Relaxed point defects in Sr3Ba3In2Ir2O12 (R32)

Each is one defect in a periodic cell, named by the atoms that it adds and removes. Nearby atoms may have rearranged, and its site needn't be the most stable one. Unless it was free, the lattice is the bulk crystal's, which may come from another functional.

Ba in place of one Ir atom (Ba10In6Ir5O36Sr9, charge -1), loosely relaxed in r2SCAN:
66
Lattice="4.9395 -8.5554 0 -4.9395 -8.5554 0 0 0 -11.7422" pbc="T T T"
In 4.935 -8.555 -11.546
O 0.673 -12.795 -11.447
O -1.539 -11.298 -11.445
O 0.863 -10.129 -11.444
Ir -0.002 -5.703 -10.854
O -0.75 -15.453 -10.196
O 3.88 -10.029 -10.199
O -3.137 -8.735 -10.199
Ba 1.817 -8.221 -9.989
Ba -3.096 -6.022 -9.995
Ba 1.272 -2.864 -9.994
In 0.001 -11.407 -9.871
O -0.608 -7.168 -9.497
O 1.569 -5.495 -9.496
O -0.966 -4.448 -9.494
Ba 4.938 -8.555 -8.39
O 0.765 -12.808 -8.287
O -1.596 -11.37 -8.286
O 0.829 -10.046 -8.288
Sr -1.517 -13.907 -7.936
Sr 2.923 -11.471 -7.933
Sr -1.406 -8.843 -7.933
In 0 -5.701 -7.924
Ir 0 -11.408 -6.891
O -3.188 -8.26 -6.56
O 3.803 -7.187 -6.562
O -0.621 -1.663 -6.557
O -0.67 -7.091 -6.387
O 1.539 -5.588 -6.384
O -0.869 -4.426 -6.381
Ba 1.682 -14.18 -5.91
Ba -3.246 -11.478 -5.92
Ba 1.561 -8.565 -5.914
O -0.753 -12.763 -5.538
O 1.55 -11.382 -5.537
O -0.799 -10.075 -5.54
In 4.938 -8.553 -5.432
Ir 0 -5.704 -5.022
Sr -1.803 -8.281 -4.206
Sr 3.133 -5.975 -4.208
Sr -1.333 -2.853 -4.2
O 0.562 -15.579 -4.02
In -0.003 -11.407 -3.964
O -3.901 -9.81 -4.021
O 3.333 -8.83 -4.019
O 0.784 -7.06 -3.652
O -1.567 -5.707 -3.652
O 0.779 -4.346 -3.65
Ir 4.938 -8.554 -2.673
O -0.686 -9.936 -2.45
O -0.932 -12.733 -2.45
O 1.612 -11.549 -2.449
In 0 -5.704 -2.089
Ba 1.312 -14.266 -1.991
Ba -3.136 -11.111 -1.987
Ba 1.817 -8.842 -1.991
O 3.988 -7.292 -1.352
O -0.623 -1.454 -1.358
O -3.375 -8.364 -1.35
Ir -0.001 -11.406 -1.076
O 0.91 -6.945 -0.464
O -1.531 -5.872 -0.466
O 0.617 -4.291 -0.463
Sr -1.804 -13.955 -0.121
Sr 3.109 -11.694 -0.124
Sr -1.309 -8.569 -0.118

Ba in place of one In atom (Ba10In5Ir6O36Sr9, charge -1), loosely relaxed in r2SCAN:
66
Lattice="4.9395 -8.5554 0 -4.9395 -8.5554 0 0 0 -11.7422" pbc="T T T"
Sr -1.822 -13.946 -11.74
O 0.636 -12.835 -11.392
O -1.547 -11.243 -11.391
O 0.921 -10.149 -11.389
Ir 0.002 -5.706 -10.723
O -0.758 -15.441 -9.926
O 3.876 -10.053 -9.926
O -3.111 -8.733 -9.927
In 0.004 -11.409 -9.798
Ba -3.122 -6.012 -9.754
Ba 1.304 -2.85 -9.755
Ba 1.825 -8.253 -9.749
O -0.626 -7.172 -9.347
O 1.58 -5.516 -9.342
O -0.951 -4.432 -9.343
Ir 0.003 -0.003 -8.756
O 0.919 -12.66 -8.198
O -1.538 -11.576 -8.199
O 0.628 -9.988 -8.197
Sr -1.323 -14.241 -7.815
Sr 3.12 -11.138 -7.811
Sr -1.787 -8.847 -7.816
In -0.001 -5.707 -7.813
O 3.376 -8.399 -7.432
O -4.016 -7.28 -7.43
O 0.648 -1.44 -7.432
Ir 0.003 -11.408 -6.835
O -0.938 -7.007 -6.284
O 1.6 -5.869 -6.284
O -0.655 -4.239 -6.281
In -4.936 -8.558 -5.871
Ba 1.294 -8.556 -5.873
Ba -3.113 -5.394 -5.87
Ba 1.826 -3.164 -5.871
O -0.656 -12.877 -5.463
O 1.598 -11.245 -5.458
O -0.939 -10.106 -5.46
Ir 0.003 -5.707 -4.908
O 0.647 -15.674 -4.311
O -4.017 -9.835 -4.311
O 3.375 -8.716 -4.312
In 0 -11.408 -3.931
Sr -1.786 -8.267 -3.927
Sr 3.119 -5.977 -3.932
Sr -1.322 -2.875 -3.928
O 0.628 -7.126 -3.546
O -1.538 -5.537 -3.546
O 0.919 -4.455 -3.544
Ir -4.937 -8.556 -2.988
O -0.95 -12.681 -2.401
O 1.583 -11.597 -2.4
O -0.625 -9.944 -2.397
Ba 1.305 -14.263 -1.99
Ba -3.122 -11.103 -1.988
Ba 1.826 -8.86 -1.992
In 0.004 -5.706 -1.945
O -3.111 -8.382 -1.817
O 3.876 -7.06 -1.817
O -0.758 -1.672 -1.817
Ir 0.004 -11.409 -1.02
O 0.92 -6.966 -0.353
O -1.547 -5.871 -0.353
O 0.636 -4.28 -0.352
Sr -1.286 -8.557 0
Sr -1.822 -3.167 -0.004
Ba 0.001 -0.001 0

Sr in place of one O atom (Ba9In6Ir6O35Sr10, charge +2), loosely relaxed in r2SCAN:
66
Lattice="4.9395 -8.5554 0 -4.9395 -8.5554 0 0 0 -11.7422" pbc="T T T"
Sr 3.134 -11.67 -11.732
Sr 3.135 -5.435 -11.686
O 0.579 -12.867 -11.441
O -1.552 -11.288 -11.325
O 0.963 -10.249 -11.328
Sr -1.066 -8.882 -11.001
Ir -0.055 -5.755 -10.732
O -0.596 -15.684 -10.251
O 4.101 -9.825 -10.302
O -3.27 -8.749 -10.08
In 0.036 -11.567 -9.764
Ba 1.931 -8.29 -9.786
Ba -3.127 -6.012 -9.784
Ba 1.279 -2.902 -9.744
O 1.576 -5.637 -9.383
O -0.926 -4.408 -9.353
O -0.689 -7.193 -9.305
Ir -4.924 -8.574 -8.836
O 0.589 -10.025 -8.263
O 0.919 -12.727 -8.167
O -1.554 -11.643 -8.213
Sr -1.342 -14.286 -7.789
Sr 3.106 -11.157 -7.795
Sr -1.866 -8.893 -7.81
In -0.02 -5.721 -7.815
O 3.36 -8.41 -7.508
O -4.056 -7.34 -7.408
O 0.59 -1.429 -7.439
Ir -0.024 -11.431 -6.856
O -0.977 -7.041 -6.299
O 1.545 -5.87 -6.265
O -0.721 -4.278 -6.279
Ba 1.76 -13.913 -5.86
Ba 1.293 -8.56 -5.895
In 4.83 -8.566 -5.856
Ba 1.754 -3.193 -5.89
O -0.988 -10.115 -5.568
O -0.705 -12.861 -5.455
O 1.554 -11.222 -5.461
Ir -0.065 -5.738 -4.89
Sr -2.061 -8.323 -4.535
O 3.372 -8.712 -4.27
O 0.598 -15.668 -4.25
O -4.043 -9.809 -4.243
In -0.073 -11.354 -3.951
Sr 3.097 -6.01 -3.938
Sr -1.365 -2.783 -3.915
O 0.852 -4.384 -3.623
O 0.581 -7.098 -3.469
O -1.568 -5.665 -3.447
Ir -4.897 -8.524 -2.813
O -1.033 -12.627 -2.407
O 1.5 -11.509 -2.43
O -0.761 -9.881 -2.36
Ba 1.119 -14.083 -2.035
In 0.171 -5.466 -1.954
Ba -3.159 -11.092 -1.943
Ba 1.839 -8.865 -1.947
Sr -1.505 -7.673 -1.883
O 3.862 -7.131 -1.618
O -0.746 -1.578 -1.632
Ir -0.051 -11.386 -1
O 0.638 -7.087 -0.421
O -1.592 -5.754 -0.416
O 0.699 -4.318 -0.272
In -4.832 -8.534 -0.098

Sr in place of one O atom (Ba9In6Ir6O35Sr10, charge +4), relaxed in r2SCAN:
66
Lattice="4.9395 -8.5554 0 -4.9395 -8.5554 0 0 0 -11.7422" pbc="T T T"
Sr -1.819 -13.927 -11.66
Sr -1.838 -3.225 -11.664
In 4.469 -8.682 -11.555
O 0.644 -12.859 -11.519
O -1.515 -11.279 -11.309
O 1.048 -10.263 -11.324
Sr -0.774 -8.779 -11.1
O -3.42 -8.713 -10.717
Ir -0.031 -5.776 -10.749
O -0.762 -15.635 -10.135
O 3.894 -9.969 -10.03
In 0.057 -11.547 -9.77
Ba -3.151 -6.048 -9.832
Ba 1.303 -2.864 -9.781
Ba 1.86 -8.201 -9.566
O 1.546 -5.514 -9.401
O -0.99 -4.438 -9.426
O -0.679 -7.188 -9.291
Ir -4.887 -8.569 -8.846
O 0.908 -12.71 -8.182
O -1.541 -11.593 -8.221
O 0.627 -10.016 -8.23
Sr -1.327 -14.196 -7.824
Sr 3.116 -11.179 -7.84
In -0.036 -5.67 -7.832
Sr -1.771 -8.88 -7.737
O 3.521 -8.396 -7.48
O -3.938 -7.311 -7.532
O 0.72 -1.41 -7.503
Ir -0.009 -11.413 -6.856
O -0.909 -7.035 -6.296
O 1.594 -5.843 -6.316
O -0.697 -4.242 -6.282
Ba 1.788 -13.959 -5.931
Ba 1.39 -8.574 -5.922
In -4.844 -8.546 -5.92
Ba 1.77 -3.13 -5.896
O -0.698 -12.838 -5.479
O 1.559 -11.259 -5.465
O -0.931 -10.075 -5.512
Ir -0.003 -5.717 -4.934
O 3.493 -8.963 -4.397
O 0.434 -15.611 -4.31
O -3.993 -9.695 -4.2
Sr -1.702 -8.21 -4.23
Sr 3.03 -5.871 -4.082
In -0.093 -11.331 -3.978
Sr -1.348 -2.896 -4.006
O 0.686 -7.136 -3.617
O -1.543 -5.645 -3.555
O 0.86 -4.449 -3.562
Ir 4.771 -8.481 -2.956
O 1.464 -11.37 -2.486
O -1.045 -12.569 -2.424
Ba 1.235 -13.868 -2.229
O -0.952 -9.669 -2.116
Ba -3.246 -11.232 -1.961
Ba 1.699 -8.848 -1.996
In 0.025 -5.788 -1.97
O -0.728 -1.388 -1.53
O -0.295 -15.858 -1.416
Sr -2.696 -8.071 -1.223
Ir -0.06 -11.331 -0.993
O -1.572 -6.148 -0.436
O 0.548 -4.362 -0.377
O 0.998 -7.017 -0.309

Sr in place of one O atom (Ba9In6Ir6O35Sr10, charge -2), loosely relaxed in r2SCAN:
66
Lattice="4.9395 -8.5554 0 -4.9395 -8.5554 0 0 0 -11.7422" pbc="T T T"
Sr -1.28 -8.571 -11.629
O 0.561 -12.877 -11.351
O -1.562 -11.224 -11.336
O 0.935 -10.219 -11.307
Ir -0.007 -5.682 -10.796
O -0.618 -15.657 -10.311
O 3.988 -9.842 -10.308
O -3.352 -8.753 -10.13
In -0.07 -11.441 -9.76
Ba 1.818 -8.191 -9.816
Ba -3.136 -6.014 -9.812
O -1.141 -4.214 -9.836
Ba 1.264 -2.895 -9.781
O 1.78 -5.54 -9.596
O -0.696 -7.223 -9.505
Ir 4.847 -8.551 -8.864
Sr 3.01 -11.142 -8.37
O 0.907 -12.589 -8.181
O 0.566 -9.926 -8.232
O -1.557 -11.533 -8.132
Sr -1.738 -8.821 -8.017
Sr -1.383 -14.299 -7.758
In -0.052 -5.487 -7.821
O 0.756 -15.629 -7.631
O 3.211 -8.392 -7.558
O 0.362 -1.62 -7.612
Ir 0.005 -11.315 -6.788
O -1.027 -7.017 -6.124
Ba 1.122 -8.367 -5.997
O 1.767 -5.82 -6.013
Ba 1.887 -13.744 -5.868
Ba -3.135 -11.679 -5.862
In -3.748 -8.252 -5.839
Sr 3.776 -10.017 -5.725
O -0.791 -3.897 -5.655
O -0.602 -12.789 -5.434
O 1.582 -11.066 -5.369
O -0.915 -10.09 -5.352
Ir 0.016 -5.69 -4.807
O 0.406 -15.525 -4.248
O 0.577 -1.607 -4.11
In 0.009 -11.391 -3.862
Sr 3.139 -5.914 -3.885
Sr -1.649 -8.258 -3.709
O 0.704 -7.227 -3.57
O -1.547 -5.691 -3.436
O 0.975 -4.541 -3.386
Sr -1.206 -3.219 -3.367
Ir 4.619 -8.607 -3.069
O -0.961 -12.685 -2.339
O 1.566 -11.656 -2.295
O -0.627 -9.953 -2.304
Ba 1.239 -14.383 -1.924
Ba -3.113 -11.038 -1.912
Ba 1.807 -8.894 -1.893
In 0.066 -5.828 -1.901
O 3.908 -7.221 -1.605
O -0.728 -1.488 -1.56
O -3.144 -8.389 -1.351
Ir -0.018 -11.436 -0.947
O -1.545 -5.869 -0.405
O 0.637 -4.277 -0.425
O 0.945 -7.018 -0.337
Sr 3.064 -11.702 -0.076
In -4.883 -8.552 -0.092
Sr 3.119 -5.422 -0.005

Sr in place of one O atom (Ba9In6Ir6O35Sr10, charge -4), loosely relaxed in r2SCAN:
66
Lattice="4.9395 -8.5554 0 -4.9395 -8.5554 0 0 0 -11.7422" pbc="T T T"
Sr -1.243 -8.481 -11.621
O -1.58 -11.209 -11.37
O 0.525 -12.887 -11.35
O 0.927 -10.217 -11.325
Ir -0.007 -5.651 -10.723
O -0.604 -15.671 -10.278
O 3.998 -9.846 -10.266
O -3.326 -8.753 -10.09
In -0.102 -11.445 -9.796
Ba 1.842 -8.232 -9.772
Ba -3.16 -5.998 -9.756
O -1.188 -4.174 -9.8
Ba 1.257 -2.886 -9.774
O 1.832 -5.533 -9.576
O -0.676 -7.19 -9.414
Ir 4.874 -8.557 -8.822
Sr 3.024 -11.156 -8.291
O 0.525 -9.969 -8.294
O 0.866 -12.602 -8.212
O -1.594 -11.545 -8.154
Sr -1.821 -8.799 -7.991
Sr -1.349 -14.302 -7.754
In -0.009 -5.4 -7.826
O 0.799 -15.723 -7.547
O 3.248 -8.394 -7.541
O 0.408 -1.555 -7.525
Ir -0.026 -11.325 -6.826
O -0.99 -6.933 -6.309
Ba 1.08 -8.359 -6.206
O 1.81 -5.798 -6.07
Ba 1.862 -13.771 -5.926
Ba 1.79 -3.125 -5.853
Sr 3.728 -9.952 -5.654
O -0.827 -3.846 -5.65
In -3.651 -8.29 -5.641
O -0.607 -12.784 -5.45
O 1.565 -11.057 -5.461
O -0.904 -10.093 -5.385
Ir 0.026 -5.682 -4.894
O 0.236 -15.558 -4.29
O 0.526 -1.599 -4.114
O 0.924 -7.356 -3.957
In 0.034 -11.402 -3.894
Sr 3.055 -5.924 -3.885
O -1.76 -5.665 -3.782
Sr -1.401 -8.166 -3.689
O 1.004 -4.512 -3.481
Sr -1.165 -3.315 -3.334
Ir 4.584 -8.624 -3.024
O -0.939 -12.703 -2.358
O 1.574 -11.658 -2.307
O -0.609 -9.991 -2.337
Ba 1.285 -14.425 -1.968
Ba -3.114 -11.052 -1.936
Ba 1.784 -8.828 -1.892
In -0.013 -5.984 -1.811
O 3.923 -7.227 -1.57
O -0.733 -1.5 -1.514
O -3.139 -8.414 -1.289
Ir -0.019 -11.446 -0.969
O 0.618 -4.237 -0.367
Sr 3.049 -11.715 -0.06
In -4.878 -8.565 -0.062
O 1.115 -7.024 -0.072
O -1.718 -5.784 -0.141
Sr 3.103 -5.442 -0.002

Sr in place of one O atom (Ba9In6Ir6O35Sr10, charge +1, atomic moments summing to 0.8 μB), loosely relaxed in r2SCAN:
66
Lattice="4.9395 -8.5554 0 -4.9395 -8.5554 0 0 0 -11.7422" pbc="T T T"
Sr -1.78 -14.006 -11.695
O 0.598 -12.863 -11.446
O -1.542 -11.303 -11.324
O 0.963 -10.244 -11.335
Sr -1.117 -8.893 -10.964
Ir -0.04 -5.746 -10.732
O 4.121 -9.82 -10.306
O -0.593 -15.657 -10.204
O -3.187 -8.79 -9.86
In 0.038 -11.575 -9.771
Ba 1.944 -8.288 -9.816
Ba -3.118 -6.038 -9.797
Ba 1.278 -2.897 -9.747
O 1.577 -5.632 -9.376
O -0.928 -4.403 -9.355
O -0.67 -7.183 -9.299
Ir 0 -0.026 -8.8
O 0.578 -10.037 -8.276
O 0.914 -12.737 -8.173
O -1.563 -11.659 -8.215
Sr -1.346 -14.307 -7.808
Sr 3.102 -11.146 -7.805
Sr -1.87 -8.893 -7.765
In -0.025 -5.715 -7.815
O 3.305 -8.401 -7.522
O -4.083 -7.345 -7.376
O 0.548 -1.449 -7.412
Ir -0.036 -11.442 -6.863
O -1.004 -7.023 -6.291
O 1.534 -5.87 -6.266
O -0.73 -4.271 -6.28
Ba 1.752 -13.914 -5.868
Ba 1.245 -8.56 -5.93
In 4.773 -8.571 -5.855
Ba 1.746 -3.2 -5.891
O -1.004 -10.128 -5.561
O -0.713 -12.865 -5.456
O 1.54 -11.231 -5.47
Ir -0.076 -5.731 -4.887
Sr -2.097 -8.323 -4.526
O 3.256 -8.728 -4.356
O 0.571 -15.657 -4.302
O -4.061 -9.818 -4.293
In -0.071 -11.358 -3.949
Sr 3.096 -6.037 -3.942
Sr -1.368 -2.755 -3.923
O 0.851 -4.382 -3.62
O 0.571 -7.09 -3.464
O -1.584 -5.653 -3.455
Ir -4.862 -8.517 -2.858
O -1.022 -12.634 -2.411
O 1.512 -11.506 -2.429
O -0.742 -9.881 -2.377
Ba 1.127 -14.106 -2.028
Ba 1.876 -8.85 -1.956
In 0.16 -5.466 -1.954
Ba -3.154 -11.067 -1.949
Sr -1.526 -7.693 -1.852
O 3.909 -7.131 -1.621
O -0.7 -1.566 -1.643
Ir -0.043 -11.385 -1.005
O 0.667 -7.077 -0.415
O -1.559 -5.714 -0.435
O 0.729 -4.317 -0.276
In -4.676 -8.507 -0.084
Sr -1.776 -3.086 -0.005

Sr in place of one Ir atom (Ba9In6Ir5O36Sr10, charge -1), loosely relaxed in r2SCAN:
66
Lattice="4.9395 -8.5554 0 -4.9395 -8.5554 0 0 0 -11.7422" pbc="T T T"
O 0.7 -12.784 -11.407
O -1.544 -11.327 -11.405
O 0.838 -10.111 -11.404
Ir -0.002 -5.703 -10.702
O -0.721 -15.478 -10.401
O 3.885 -9.987 -10.413
O -3.176 -8.748 -10.413
In -0.001 -11.407 -9.812
Ba 1.816 -8.232 -9.809
Ba -3.106 -6.016 -9.817
Ba 1.283 -2.86 -9.813
O -0.626 -7.169 -9.327
O 1.576 -5.508 -9.323
O -0.96 -4.431 -9.324
Sr -0.001 -0.001 -8.829
O 0.84 -12.723 -8.209
O -1.562 -11.478 -8.209
O 0.718 -10.019 -8.206
Sr -1.424 -14.109 -7.784
Sr 3.049 -11.288 -7.774
Sr -1.626 -8.825 -7.783
In -0.003 -5.702 -7.769
O 3.32 -7.949 -7.26
O -3.6 -7.459 -7.259
O 0.286 -1.711 -7.266
Ir -0.002 -11.407 -6.845
O -0.851 -7.033 -6.216
O 1.578 -5.776 -6.216
O -0.728 -4.299 -6.213
In 0.001 -0.002 -5.884
Ba 1.353 -8.539 -5.818
Ba -3.136 -5.455 -5.816
Ba 1.779 -3.117 -5.817
O -0.677 -12.865 -5.475
O 1.596 -11.263 -5.471
O -0.925 -10.092 -5.473
Ir 0 -5.703 -4.853
O 0.572 -15.658 -4.271
O -3.971 -9.777 -4.272
O 3.398 -8.785 -4.275
Sr 3.142 -6.014 -3.956
In -0.005 -11.406 -3.94
Sr -1.837 -8.266 -3.949
Sr -1.306 -2.83 -3.946
O 0.714 -7.09 -3.491
O -1.558 -5.628 -3.492
O 0.841 -4.391 -3.489
Ir 4.938 -8.555 -2.935
O -0.928 -12.727 -2.417
O 1.603 -11.55 -2.417
O -0.682 -9.941 -2.414
Ba 1.296 -14.277 -1.938
Ba -3.135 -11.086 -1.932
Ba 1.838 -8.856 -1.939
In 0 -5.703 -1.922
O -3.337 -8.373 -1.589
O 3.978 -7.253 -1.589
O -0.65 -1.484 -1.594
Ir -0.002 -11.406 -1.032
O 0.932 -6.941 -0.338
O -1.539 -5.894 -0.34
O 0.604 -4.274 -0.336
Sr -1.818 -13.943 -0.09
Sr 3.108 -11.713 -0.094
Sr -1.292 -8.56 -0.088
In 4.935 -8.553 -0.033

Sr in place of one In atom (Ba9In5Ir6O36Sr10, charge -1), loosely relaxed in r2SCAN:
66
Lattice="4.9395 -8.5554 0 -4.9395 -8.5554 0 0 0 -11.7422" pbc="T T T"
Sr -1.804 -13.977 -11.74
Sr -1.32 -8.557 -11.741
O 0.643 -12.827 -11.389
O -1.544 -11.254 -11.389
O 0.911 -10.147 -11.387
Ir 0.003 -5.705 -10.726
O -0.729 -15.504 -10.032
O 3.914 -9.996 -10.033
O -3.18 -8.728 -10.033
In 0.004 -11.409 -9.796
Ba 1.824 -8.258 -9.77
Ba -3.125 -6.01 -9.774
Ba 1.307 -2.848 -9.774
O -0.641 -7.169 -9.35
O 1.588 -5.53 -9.346
O -0.943 -4.418 -9.347
Ir 0.002 -0.003 -8.8
O 0.915 -12.663 -8.197
O -1.54 -11.572 -8.198
O 0.632 -9.989 -8.196
Sr -1.317 -14.262 -7.839
Sr 3.135 -11.123 -7.837
Sr -1.807 -8.842 -7.844
In 0 -5.704 -7.816
O 3.384 -8.401 -7.451
O -4.023 -7.286 -7.45
O 0.646 -1.432 -7.451
Ir 0.002 -11.408 -6.834
O -0.937 -7.011 -6.288
O 1.603 -5.868 -6.287
O -0.659 -4.236 -6.284
In -4.936 -8.557 -5.871
Ba 1.299 -8.557 -5.871
Ba -3.115 -5.398 -5.871
Ba 1.825 -3.163 -5.872
O -0.659 -12.879 -5.46
O 1.602 -11.248 -5.454
O -0.939 -10.101 -5.458
Ir 0.003 -5.706 -4.909
O 0.646 -15.682 -4.291
O -4.023 -9.829 -4.292
O 3.384 -8.714 -4.292
In -0.002 -11.407 -3.928
Sr -1.807 -8.273 -3.901
Sr 3.136 -5.992 -3.906
Sr -1.317 -2.853 -3.902
O 0.632 -7.125 -3.546
O -1.54 -5.542 -3.547
O 0.916 -4.452 -3.545
Ir -4.936 -8.556 -2.943
O -0.942 -12.694 -2.398
O 1.588 -11.584 -2.397
O -0.641 -9.944 -2.393
Ba 1.308 -14.265 -1.97
Ba -3.125 -11.106 -1.969
Ba 1.825 -8.856 -1.972
In 0.004 -5.705 -1.947
O -3.179 -8.387 -1.71
O 3.915 -7.117 -1.711
O -0.728 -1.61 -1.712
Ir 0.003 -11.409 -1.017
O 0.91 -6.968 -0.355
O -1.543 -5.861 -0.355
O 0.643 -4.287 -0.353
Sr -1.805 -3.137 -0.004
Sr 0.001 -0.001 -0.001

Ir in place of one O atom (Ba9In6Ir7O35Sr9, charge +1, atomic moments summing to 1.9 μB), loosely relaxed in r2SCAN:
66
Lattice="4.9395 -8.5554 0 -4.9395 -8.5554 0 0 0 -11.7422" pbc="T T T"
Sr -1.33 -8.561 -11.71
Sr -1.805 -3.153 -11.675
O 0.627 -12.859 -11.354
O -1.538 -11.271 -11.339
O 0.915 -10.196 -11.344
Ir 0.007 -5.681 -10.719
O -0.631 -15.644 -10.319
O 4.057 -9.822 -10.287
O -3.3 -8.699 -10.235
In 0.014 -11.428 -9.757
Ba 1.834 -8.248 -9.829
Ba -3.114 -5.972 -9.769
Ba 1.33 -2.835 -9.782
O -0.937 -4.324 -9.378
O -0.649 -7.126 -9.314
O 1.61 -5.517 -9.346
Ir 0.018 -17.07 -8.913
O 0.633 -9.972 -8.24
O 0.947 -12.628 -8.136
O -1.507 -11.562 -8.114
Sr -1.867 -8.809 -7.89
Sr -1.327 -14.209 -7.831
In -0.036 -5.586 -7.831
Sr 3.155 -11.051 -7.735
O 3.391 -8.303 -7.608
O -4.027 -7.258 -7.504
O 0.661 -1.379 -7.535
Ir 0.043 -11.326 -6.798
O -1.021 -6.913 -6.312
O 1.582 -5.749 -6.286
Ba 1.106 -8.344 -6.227
O -0.691 -4.211 -6.227
In -4.895 -8.532 -5.975
Ba 1.783 -13.927 -5.846
Ba -3.132 -11.639 -5.843
O -0.914 -10.029 -5.454
O -0.621 -12.778 -5.406
O 1.711 -11.021 -5.368
Ir -0.008 -5.716 -4.896
Ir 3.011 -9.423 -4.522
O 0.533 -15.691 -4.267
O -3.833 -9.732 -4.228
In 0.011 -11.344 -3.877
Sr -1.765 -8.283 -3.871
Sr 3.09 -5.942 -3.909
O 0.671 -7.15 -3.562
Sr -1.23 -3.294 -3.586
O -1.554 -5.712 -3.507
O 0.946 -4.514 -3.502
Ir 4.786 -8.638 -3.064
O -0.94 -12.733 -2.354
O 1.581 -11.637 -2.332
O -0.668 -9.962 -2.323
Ba 1.279 -14.31 -1.911
Ba -3.089 -11.113 -1.923
In 0.039 -5.802 -1.916
Ba 1.729 -8.89 -1.824
O 3.936 -7.322 -1.693
O -3.306 -8.401 -1.563
O -0.667 -1.519 -1.608
Ir -0.005 -11.45 -0.965
O 0.641 -4.299 -0.37
O 0.915 -6.971 -0.3
O -1.531 -5.864 -0.345
In -4.901 -8.567 -0.095
Sr -1.813 -13.96 -0.009

Ir in place of one O atom (Ba9In6Ir7O35Sr9, charge -1), loosely relaxed in r2SCAN:
66
Lattice="4.9395 -8.5554 0 -4.9395 -8.5554 0 0 0 -11.7422" pbc="T T T"
In 4.899 -8.53 -11.73
O 0.651 -12.849 -11.416
O 0.966 -10.203 -11.356
Sr -1.098 -8.689 -11.351
O -1.501 -11.311 -11.35
Ir 0.026 -5.684 -10.714
O -0.664 -15.642 -10.16
O 4.036 -9.859 -10.217
O -3.223 -8.76 -9.938
Ba -3.104 -6.055 -9.858
In 0.033 -11.5 -9.784
Ba 1.871 -8.266 -9.755
Ba 1.326 -2.85 -9.798
O -0.636 -7.162 -9.311
O 1.633 -5.572 -9.332
O -0.916 -4.375 -9.34
Ir 0.001 -0.022 -8.785
O 0.917 -12.726 -8.194
O -1.546 -11.607 -8.199
O 0.639 -10.034 -8.23
Sr -1.309 -14.277 -7.809
Sr 3.134 -11.144 -7.806
Sr -1.841 -8.86 -7.782
In 0.009 -5.694 -7.815
O 3.346 -8.411 -7.463
O -4.057 -7.321 -7.417
O 0.606 -1.446 -7.427
Ir -0.001 -11.438 -6.85
O -0.959 -7.009 -6.299
O 1.603 -5.869 -6.286
O -0.672 -4.232 -6.291
Ba 1.8 -13.969 -5.872
Ba 1.282 -8.562 -5.906
In 4.882 -8.572 -5.848
Ba 1.802 -3.165 -5.85
O -0.678 -12.883 -5.456
O 1.6 -11.262 -5.477
O -0.95 -10.11 -5.516
Ir -0.012 -5.698 -4.915
O 0.57 -15.683 -4.306
O -4.088 -9.84 -4.291
O 3.29 -8.73 -4.32
Sr -1.766 -8.248 -4.063
In -0.008 -11.409 -3.943
Sr 3.108 -6.023 -3.891
Sr -1.324 -2.82 -3.887
O 0.6 -7.127 -3.566
O -1.56 -5.505 -3.586
O 0.891 -4.476 -3.544
Ir 4.902 -8.553 -2.924
O -0.948 -12.704 -2.39
O 1.588 -11.535 -2.41
O -0.66 -9.971 -2.433
Ba 1.277 -14.176 -2.017
Ba -3.12 -11.175 -1.954
Ba 1.777 -8.844 -1.965
In -0.057 -5.749 -1.94
O 3.868 -7.184 -1.617
O -0.763 -1.517 -1.593
Ir -2.883 -8.29 -1.447
Ir 0.007 -11.411 -1.017
O 0.889 -6.981 -0.322
O -1.517 -5.691 -0.322
O 0.7 -4.312 -0.335
Sr 3.126 -5.443 -0.019
Sr -1.79 -3.116 -0.019

Ir in place of one O atom (Ba9In6Ir7O35Sr9, charge -3), relaxed in r2SCAN:
66
Lattice="4.9395 -8.5554 0 -4.9395 -8.5554 0 0 0 -11.7422" pbc="T T T"
O 0.608 -12.856 -11.443
O -1.491 -11.29 -11.361
O 1.003 -10.22 -11.402
Sr -1.112 -8.803 -11.195
Ir 0.057 -5.596 -10.681
O -0.639 -15.627 -10.181
O 4.058 -9.823 -10.206
Ba -3.065 -6.048 -9.92
In 0.068 -11.523 -9.825
O -3.154 -8.742 -9.815
Ba 1.887 -8.233 -9.797
Ba 1.345 -2.822 -9.748
O -0.621 -7.142 -9.284
O 1.671 -5.568 -9.299
O -0.896 -4.326 -9.288
Ir 0.007 -17.097 -8.776
O 0.656 -10.028 -8.28
O 0.967 -12.726 -8.23
O -1.502 -11.621 -8.236
Sr -1.28 -14.273 -7.823
Sr 3.141 -11.107 -7.812
Sr -1.823 -8.831 -7.755
In 0.016 -5.684 -7.805
O 3.324 -8.365 -7.488
O -4.058 -7.292 -7.397
O 0.587 -1.4 -7.399
Ir 0.031 -11.438 -6.897
O -0.971 -7.012 -6.288
O 1.627 -5.86 -6.306
O -0.67 -4.192 -6.31
Ba 1.27 -8.542 -5.914
Ba -3.107 -5.405 -5.867
Ba 1.807 -3.148 -5.891
In 4.856 -8.532 -5.832
O -0.941 -10.116 -5.594
O -0.658 -12.89 -5.513
O 1.625 -11.254 -5.515
Ir 0.013 -5.65 -4.924
O 3.281 -8.738 -4.365
O 0.548 -15.647 -4.295
O -4.051 -9.791 -4.298
Sr -1.873 -8.353 -4.135
In 0.007 -11.453 -4.001
Sr 3.005 -5.977 -3.862
Sr -1.267 -2.868 -3.872
O 0.985 -4.337 -3.712
O 0.667 -7.101 -3.632
O -1.554 -5.409 -3.62
Ir 4.872 -8.538 -2.905
O -0.643 -10.069 -2.572
O -0.99 -12.715 -2.393
O 1.581 -11.553 -2.445
Ba 1.218 -14.142 -2.055
Ba 1.737 -8.849 -2
Ba -3.172 -11.175 -1.942
In -0.633 -6.546 -1.849
O 3.802 -7.175 -1.655
O -0.824 -1.525 -1.678
Ir -2.792 -8.14 -1.423
Ir -0.003 -11.415 -1.062
O 0.942 -6.93 -0.269
O -1.523 -5.4 -0.235
O 0.79 -4.143 -0.151
Sr 3.048 -5.421 -0.066
In -4.895 -8.528 -0.038
Sr -1.727 -3.044 -0.047
